Relaxed crystal structures

MnVO3F (Cc), relaxed in r2SCAN+U:
{"group": "Cc", "cell": {"a": 6.12, "b": 9.318, "c": 5.575, "beta": 122.93}, "sites": [["Mn", "4a", 0, 0.1342, 0], ["V", "4a", 0.5395, 0.1223, 0.0703], ["F", "4a", 0.1762, 0.9713, 0.2969], ["O", "4a", 0.8781, 0.2863, 0.6946], ["O", "4a", 0.6331, 0.9718, 0.29], ["O", "4a", 0.321, 0.2816, 0.7013]]}

FeVO3F (Cc), relaxed in r2SCAN+U:
{"group": "Cc", "cell": {"a": 6.026, "b": 9.088, "c": 5.474, "beta": 123.58}, "sites": [["Fe", "4a", 0, 0.1451, 0], ["V", "4a", 0.5345, 0.1229, 0.037], ["F", "4a", 0.1592, 0.978, 0.3038], ["O", "4a", 0.8606, 0.2825, 0.6914], ["O", "4a", 0.6543, 0.9732, 0.2919], ["O", "4a", 0.3452, 0.2679, 0.7016]]}

Fe2VO5F (Cc), relaxed in r2SCAN+U:
{"group": "Cc", "cell": {"a": 9.172, "b": 9.179, "c": 10.027, "beta": 117.12}, "sites": [["V", "4a", 0.972, 0.1519, 0.994], ["V", "4a", 0.3003, 0.1008, 0.659], ["Fe", "4a", 0.1409, 0.1184, 0.3403], ["Fe", "4a", 0.4769, 0.1296, 0.9784], ["Fe", "4a", 0.6661, 0.1235, 0.3461], ["Fe", "4a", 0.8292, 0.1169, 0.6671], ["O", "4a", 0.8425, 0.9783, 0.0027], ["O", "4a", 0.1361, 0.2716, 0.0029], ["O", "4a", -0.0001, 0.9682, 0.341], ["O", "4a", 0.3092, 0.2722, 0.344], ["O", "4a", 0.1697, 0.9738, 0.6657], ["O", "4a", 0.471, 0.282, 0.6542], ["O", "4a", 0.3374, 0.9762, 1.0123], ["O", "4a", 0.6436, 0.2799, 1.0138], ["O", "4a", 0.4938, 0.9703, 0.317], ["O", "4a", 0.7998, 0.2757, 0.3164], ["F", "4a", 0.6633, 0.9755, 0.6632], ["F", "4a", 0.9716, 0.2798, 0.667]]}

FeVO2(OH)2 (Fdd2), relaxed in r2SCAN+U:
{"group": "Fdd2", "cell": {"a": 9.96, "b": 8.787, "c": 6.029}, "sites": [["Fe", "8a", 0, 0, 0], ["V", "8a", 0, 0, 0.5261], ["O", "16b", 0.1736, 0.1209, 0.0102], ["O", "16b", 0.1803, 0.1193, 0.5196], ["H", "16b", 0.241, 0.0262, 0.5157]]}

FeVO2(OH)2 (Fdd2), relaxed in HSE06:
{"group": "Fdd2", "cell": {"a": 9.923, "b": 8.786, "c": 6.018}, "sites": [["Fe", "8a", 0, 0, 0], ["V", "8a", 0, 0, 0.5283], ["O", "16b", 0.1733, 0.122, 0.0131], ["O", "16b", 0.1802, 0.1197, 0.5219], ["H", "16b", 0.2406, 0.0276, 0.518]]}

FeVO3(OH) (Cc), relaxed in r2SCAN+U:
{"group": "Cc", "cell": {"a": 6.022, "b": 8.912, "c": 5.636, "beta": 122.35}, "sites": [["Fe", "4a", 0, 0.1253, 0], ["V", "4a", 0.4929, 0.1105, 0.0518], ["O", "4a", 0.164, 0.9976, 0.3495], ["O", "4a", 0.8336, 0.2646, 0.678], ["O", "4a", 0.6488, 0.987, 0.331], ["O", "4a", 0.3095, 0.2484, 0.6708], ["H", "4a", 0.2442, 0.1607, 0.5422]]}

CrVO4 (Cc), relaxed in r2SCAN:
{"group": "Cc", "cell": {"a": 5.751, "b": 9.071, "c": 5.438, "beta": 122.86}, "sites": [["Cr", "4a", 0, 0.1184, 0], ["V", "4a", 0.5045, 0.123, 0.0429], ["O", "4a", 0.1669, 0.9715, 0.3031], ["O", "4a", 0.8563, 0.2742, 0.6961], ["O", "4a", 0.6421, 0.9764, 0.302], ["O", "4a", 0.3224, 0.2838, 0.6761]]}

FeVO3(OH) (Cc), relaxed in r2SCAN+U:
{"group": "Cc", "cell": {"a": 5.927, "b": 8.917, "c": 5.583, "beta": 120.77}, "sites": [["Fe", "4a", 0, 0.1152, 0], ["V", "4a", 0.4998, 0.1165, 0.0388], ["O", "4a", 0.1797, 1.0046, 0.3557], ["O", "4a", 0.8594, 0.2648, 0.6764], ["O", "4a", 0.6576, 0.9817, 0.3479], ["O", "4a", 0.3253, 0.2486, 0.6718], ["H", "4a", 0.263, 0.1608, 0.5419]]}

FeVO3(OH) (Cc), relaxed in HSE06:
{"group": "Cc", "cell": {"a": 5.918, "b": 8.928, "c": 5.567, "beta": 120.76}, "sites": [["Fe", "4a", 0, 0.1115, 0], ["V", "4a", 0.5009, 0.1174, 0.0413], ["O", "4a", 0.1816, 0.0031, 0.3559], ["O", "4a", 0.8667, 0.2664, 0.6801], ["O", "4a", 0.6599, 0.981, 0.3447], ["O", "4a", 0.3287, 0.25, 0.6732], ["H", "4a", 0.2681, 0.1632, 0.5439]]}

FeVO3(OH) (Pmn21), relaxed in r2SCAN+U:
{"group": "Pmn2_1", "cell": {"a": 2.969, "b": 9.712, "c": 4.748}, "sites": [["Fe", "2a", 0, 0.1012, 0.451], ["V", "2a", 0, 0.6056, -0.1097], ["O", "2a", 0, 0.9612, 0.7266], ["O", "2a", 0, 0.47, 0.6379], ["O", "2a", 0, 0.7792, 0.1531], ["O", "2a", 0, 0.2988, 0.2398], ["H", "2a", 0, 0.7744, 0.3569]]}

FeVO3(OH) (P21/c), relaxed in r2SCAN+U:
{"group": "P2_1/c", "cell": {"a": 6.034, "b": 4.733, "c": 9.517, "beta": 90.16}, "sites": [["Fe", "4e", 0.1309, -0.0192, 0.8497], ["V", "4e", 0.6181, 0.0028, 0.8631], ["O", "4e", 0.1329, 0.824, 0.2189], ["O", "4e", 0.6143, 0.8113, 0.2336], ["O", "4e", 0.1284, 0.2255, 0.0346], ["O", "4e", 0.6312, 0.1959, 0.0265], ["H", "4e", 0.1645, 0.4246, 0.0273]]}
